Relaxed structures: C2/m As2Te3(100) on F-43m ZnS(110)

3 cells of As2Te3(100) on 6 of ZnS(110), with [011] along [001]; the film is strained by +4.9% and −3.5% in the plane and +0.1% along its normal. The learned potential PET-MAD placed the film on the substrate, for up to three pairs of terminations. DFT then relaxed up to 6 Å on each side of the interface, with the rest of the substrate held and the rest of the film rigid, and the same atoms of each slab alone.

The interface (48 As, 60 S, 72 Te and 60 Zn atoms), relaxed in r2SCAN+rVV10:
240
Lattice="0 10.7409 0 -11.3925 -5.3705 0 0 0 61.44" pbc="T T F"
S -7.597 -1.25 6.834
S -3.799 -1.25 6.834
S -7.597 4.121 6.834
S -3.799 4.121 6.834
S -0.002 4.121 6.834
S -0.002 9.491 6.834
Zn -9.497 -2.303 7.399
Zn -5.699 -2.303 7.399
Zn -9.497 3.067 7.399
Zn -5.699 3.068 7.399
Zn -1.902 3.068 7.399
Zn -1.902 8.438 7.399
Zn -11.391 -0.004 8.774
Zn -7.593 -0.004 8.774
Zn -3.796 -0.004 8.774
Zn -11.391 5.366 8.774
Zn -7.593 5.366 8.774
Zn -3.796 5.366 8.774
S -9.493 -4.027 8.876
S -9.493 1.343 8.876
S -5.695 1.343 8.876
S -1.898 1.343 8.876
S -5.695 6.714 8.876
S -1.898 6.714 8.876
S -11.391 -1.324 10.732
S -7.594 -1.324 10.732
S -3.796 -1.323 10.732
S -11.391 4.047 10.732
S -7.594 4.047 10.732
S -3.796 4.047 10.732
Zn -9.493 -2.675 10.782
Zn -5.695 -2.675 10.782
Zn -9.493 2.696 10.782
Zn -5.695 2.696 10.782
Zn -1.898 2.696 10.782
Zn -1.898 8.066 10.782
S -9.494 -4.028 12.652
Zn -7.595 0 12.652
Zn -3.797 0 12.652
Zn 0 0 12.652
S -9.494 1.343 12.652
S -5.696 1.343 12.652
S -1.899 1.343 12.652
Zn -7.595 5.371 12.652
Zn -3.797 5.371 12.652
Zn 0 5.37 12.652
S -5.696 6.713 12.652
S -1.899 6.713 12.652
Zn -9.494 -2.685 14.551
Zn -5.696 -2.685 14.551
S -7.595 -1.343 14.551
S -3.797 -1.343 14.551
Zn -9.494 2.685 14.551
Zn -5.696 2.685 14.551
Zn -1.899 2.685 14.551
S -7.595 4.028 14.551
S -3.797 4.028 14.551
S 0 4.028 14.551
Zn -1.899 8.056 14.551
S 0 9.398 14.551
S -9.494 -4.028 16.45
Zn -7.595 0 16.45
Zn -3.797 0 16.45
Zn 0 0 16.45
S -9.494 1.343 16.45
S -5.696 1.343 16.45
S -1.899 1.343 16.45
Zn -7.595 5.371 16.45
Zn -3.797 5.371 16.45
Zn 0 5.37 16.45
S -5.696 6.713 16.45
S -1.899 6.713 16.45
Zn -9.494 -2.685 18.349
Zn -5.696 -2.685 18.349
S -7.595 -1.343 18.349
S -3.797 -1.343 18.349
Zn -9.494 2.685 18.349
Zn -5.696 2.685 18.349
Zn -1.899 2.685 18.349
S -7.595 4.028 18.349
S -3.797 4.028 18.349
S 0 4.028 18.349
Zn -1.899 8.056 18.349
S 0 9.398 18.349
S -9.482 -4.033 20.239
Zn -7.605 0.028 20.214
Zn -3.792 0.028 20.22
Zn -3.791 5.369 20.222
Zn -0.008 5.394 20.209
S -5.69 6.712 20.232
S -9.504 1.376 20.277
S -5.702 1.369 20.278
S -1.885 1.353 20.265
Zn -11.386 5.367 20.256
Zn -7.589 5.357 20.253
S -1.906 6.738 20.259
Zn -5.677 -2.639 22.112
S -7.604 -1.347 22.101
S -3.771 -1.314 22.134
S -3.786 3.966 22.096
S -0.011 3.999 22.078
Zn -9.515 -2.714 22.163
Zn -9.509 2.69 22.247
S -7.607 4.034 22.183
S -11.38 4.071 22.193
Zn -1.858 8.086 22.19
Zn -1.878 2.611 22.259
Zn -5.718 2.672 22.259
Zn -3.757 5.701 23.527
Zn -11.313 0.297 23.583
Zn -7.571 0.338 23.613
Zn -3.799 0.361 23.681
Zn -7.662 5.701 23.768
Zn -0.039 0.177 24.009
S -5.665 6.791 23.981
S -9.563 -3.861 24.124
S -1.832 6.74 24.075
S -9.468 1.402 24.187
S -5.707 1.427 24.222
S -1.925 1.454 24.245
Te -11.299 3.955 26.359
Te -3.759 7.733 26.502
Te -7.462 5.519 26.629
As -9.959 6 27.612
As -6.181 -2.84 27.718
As -2.359 -1.03 27.693
Te -8.028 1.822 27.792
Te -4.276 3.652 27.774
Te -0.489 5.391 27.769
As -10.61 2.292 28.932
As -3.069 5.946 28.866
As -6.842 4.079 28.955
Te -5.054 -0.139 29.139
Te -8.876 -1.898 29.157
Te -1.23 1.731 29.156
Te -9.476 4.889 29.949
Te -5.662 6.717 29.993
Te -1.823 8.529 29.979
As -0.029 4.146 30.212
As -7.587 0.62 30.272
As -3.818 2.45 30.291
Te -10.185 1.181 31.335
Te -2.642 4.763 31.327
As -8.303 -3.091 31.433
As -4.498 -1.315 31.445
As -0.703 0.473 31.418
Te -6.377 2.864 31.445
Te -10.787 -2.78 32.658
Te -6.989 -0.99 32.658
Te -3.192 0.8 32.658
Te -9.178 4.164 33.696
Te -5.38 5.954 33.696
Te -1.583 7.744 33.696
As -7.846 6.291 34.88
As -4.048 8.082 34.88
As -0.251 9.872 34.88
Te -9.781 0.3 35.055
Te -5.984 2.09 35.055
Te -2.186 3.88 35.055
As -8.539 2.635 36.151
As -4.741 4.425 36.151
As -0.944 6.215 36.151
Te -10.512 -3.405 36.444
Te -6.715 -1.615 36.444
Te -2.917 0.175 36.444
Te -11.135 3.376 37.208
Te -7.337 5.166 37.208
Te -3.54 6.956 37.208
As -9.324 -0.879 37.509
As -5.526 0.911 37.509
As -1.729 2.701 37.509
Te -8.084 1.455 38.607
Te -4.286 3.245 38.607
Te -0.488 5.035 38.607
As -10.013 -4.539 38.771
As -6.216 -2.749 38.771
As -2.418 -0.959 38.771
Te -8.664 -2.414 39.964
Te -4.866 -0.624 39.964
Te -1.069 1.167 39.964
Te -10.852 2.74 41.002
Te -7.054 4.53 41.002
Te -3.257 6.321 41.002
As -9.52 4.868 42.186
As -5.723 6.658 42.186
As -1.925 8.448 42.186
Te -7.658 0.666 42.361
Te -3.861 2.456 42.361
Te -0.063 4.246 42.361
As -10.213 1.211 43.458
As -6.416 3.002 43.458
As -2.618 4.792 43.458
Te -8.389 -3.038 43.75
Te -4.592 -1.248 43.75
Te -0.794 0.542 43.75
Te -9.012 3.742 44.514
Te -5.214 5.532 44.514
Te -1.417 7.323 44.514
As -10.998 -2.303 44.816
As -7.201 -0.513 44.816
As -3.403 1.278 44.816
Te -9.758 0.031 45.913
Te -5.96 1.821 45.913
Te -2.163 3.612 45.913
As -7.89 6.568 46.077
As -4.093 8.358 46.077
As -0.295 10.149 46.077
Te -10.338 -3.837 47.27
Te -6.54 -2.047 47.27
Te -2.743 -0.257 47.27
Te -8.729 3.107 48.308
Te -4.931 4.897 48.308
Te -1.134 6.687 48.308
As -11.195 3.444 49.492
As -7.397 5.234 49.492
As -3.6 7.024 49.492
Te -9.326 -0.816 49.648
Te -5.528 0.974 49.648
Te -1.731 2.764 49.648
As -8.094 1.519 50.748
As -4.297 3.309 50.748
As -0.499 5.099 50.748
Te -10.091 -4.524 51.058
Te -6.293 -2.734 51.058
Te -2.496 -0.944 51.058
Te -10.694 2.26 51.787
Te -6.896 4.05 51.787
Te -3.099 5.84 51.787
As -8.891 -1.967 52.117
As -5.093 -0.177 52.117
As -1.296 1.613 52.117
Te -7.686 0.344 53.229
Te -3.888 2.134 53.229
Te -0.091 3.924 53.229
As -9.588 5.122 53.388
As -5.79 6.912 53.388
As -1.992 8.702 53.388
Te -8.262 -3.543 54.582
Te -4.464 -1.752 54.582
Te -0.667 0.038 54.582

The strained slab of C2/m As2Te3(100) alone (48 As and 72 Te atoms), relaxed in r2SCAN+rVV10:
120
Lattice="0 10.7409 0 -11.3925 -5.3705 0 0 0 43.2" pbc="T T F"
Te -11.307 3.907 7.551
Te -7.51 5.697 7.551
Te -3.712 7.487 7.551
As -9.988 6.01 8.743
As -6.191 7.8 8.742
As -2.393 9.59 8.742
Te -8.073 1.819 8.885
Te -4.276 3.609 8.885
Te -0.478 5.399 8.885
As -10.665 2.331 9.982
As -6.868 4.121 9.982
As -3.07 5.911 9.982
Te -8.839 -1.903 10.264
Te -5.041 -0.112 10.264
Te -1.244 1.678 10.264
Te -9.459 4.891 11.063
Te -5.662 6.681 11.063
Te -1.864 8.472 11.063
As -7.632 0.616 11.355
As -3.834 2.406 11.355
As -0.037 4.196 11.355
Te -10.206 1.157 12.446
Te -6.409 2.947 12.446
Te -2.611 4.737 12.446
As -8.315 -3.09 12.554
As -4.517 -1.3 12.554
As -0.72 0.49 12.554
Te -10.802 -2.776 13.78
Te -7.004 -0.985 13.78
Te -3.207 0.805 13.78
Te -9.193 4.169 14.818
Te -5.395 5.959 14.818
Te -1.598 7.749 14.818
As -7.861 6.296 16.003
As -4.064 8.086 16.003
As -0.266 9.876 16.003
Te -9.797 0.304 16.177
Te -5.999 2.094 16.177
Te -2.202 3.885 16.177
As -8.554 2.64 17.274
As -4.757 4.43 17.274
As -0.959 6.22 17.274
Te -10.528 -3.4 17.567
Te -6.73 -1.61 17.567
Te -2.933 0.18 17.567
Te -11.15 3.381 18.331
Te -7.352 5.171 18.331
Te -3.555 6.961 18.331
As -9.339 -0.875 18.632
As -5.542 0.916 18.632
As -1.744 2.706 18.632
Te -8.099 1.46 19.73
Te -4.301 3.25 19.73
Te -0.504 5.04 19.73
As -10.029 -4.535 19.893
As -6.231 -2.744 19.893
As -2.434 -0.954 19.893
Te -8.679 -2.409 21.086
Te -4.881 -0.619 21.086
Te -1.084 1.171 21.086
Te -10.867 2.745 22.124
Te -7.07 4.535 22.124
Te -3.272 6.325 22.124
As -9.536 4.872 23.309
As -5.738 6.663 23.309
As -1.941 8.453 23.309
Te -7.674 0.671 23.483
Te -3.876 2.461 23.483
Te -0.079 4.251 23.483
As -10.229 1.216 24.58
As -6.431 3.006 24.58
As -2.634 4.796 24.58
Te -8.405 -3.034 24.873
Te -4.607 -1.244 24.873
Te -0.81 0.546 24.873
Te -9.027 3.747 25.637
Te -5.229 5.537 25.637
Te -1.432 7.327 25.637
As -11.014 -2.298 25.938
As -7.216 -0.508 25.938
As -3.419 1.282 25.938
Te -9.773 0.036 27.036
Te -5.976 1.826 27.036
Te -2.178 3.616 27.036
As -7.906 6.573 27.199
As -4.108 8.363 27.199
As -0.311 10.153 27.199
Te -10.353 -3.833 28.392
Te -6.556 -2.043 28.392
Te -2.758 -0.253 28.392
Te -8.744 3.111 29.431
Te -4.947 4.902 29.431
Te -1.149 6.692 29.431
As -11.21 3.449 30.615
As -7.412 5.239 30.615
As -3.615 7.029 30.615
Te -9.341 -0.812 30.77
Te -5.544 0.979 30.77
Te -1.746 2.769 30.77
As -8.11 1.524 31.87
As -4.312 3.314 31.87
As -0.514 5.104 31.87
Te -10.106 -4.52 32.181
Te -6.309 -2.73 32.181
Te -2.511 -0.94 32.181
Te -10.709 2.264 32.91
Te -6.912 4.055 32.91
Te -3.114 5.845 32.91
As -8.906 -1.962 33.239
As -5.109 -0.172 33.239
As -1.311 1.618 33.239
Te -7.701 0.348 34.352
Te -3.904 2.138 34.352
Te -0.106 3.928 34.352
As -9.603 5.126 34.511
As -5.805 6.917 34.511
As -2.008 8.707 34.511
Te -8.277 -3.538 35.705
Te -4.48 -1.748 35.705
Te -0.682 0.042 35.705
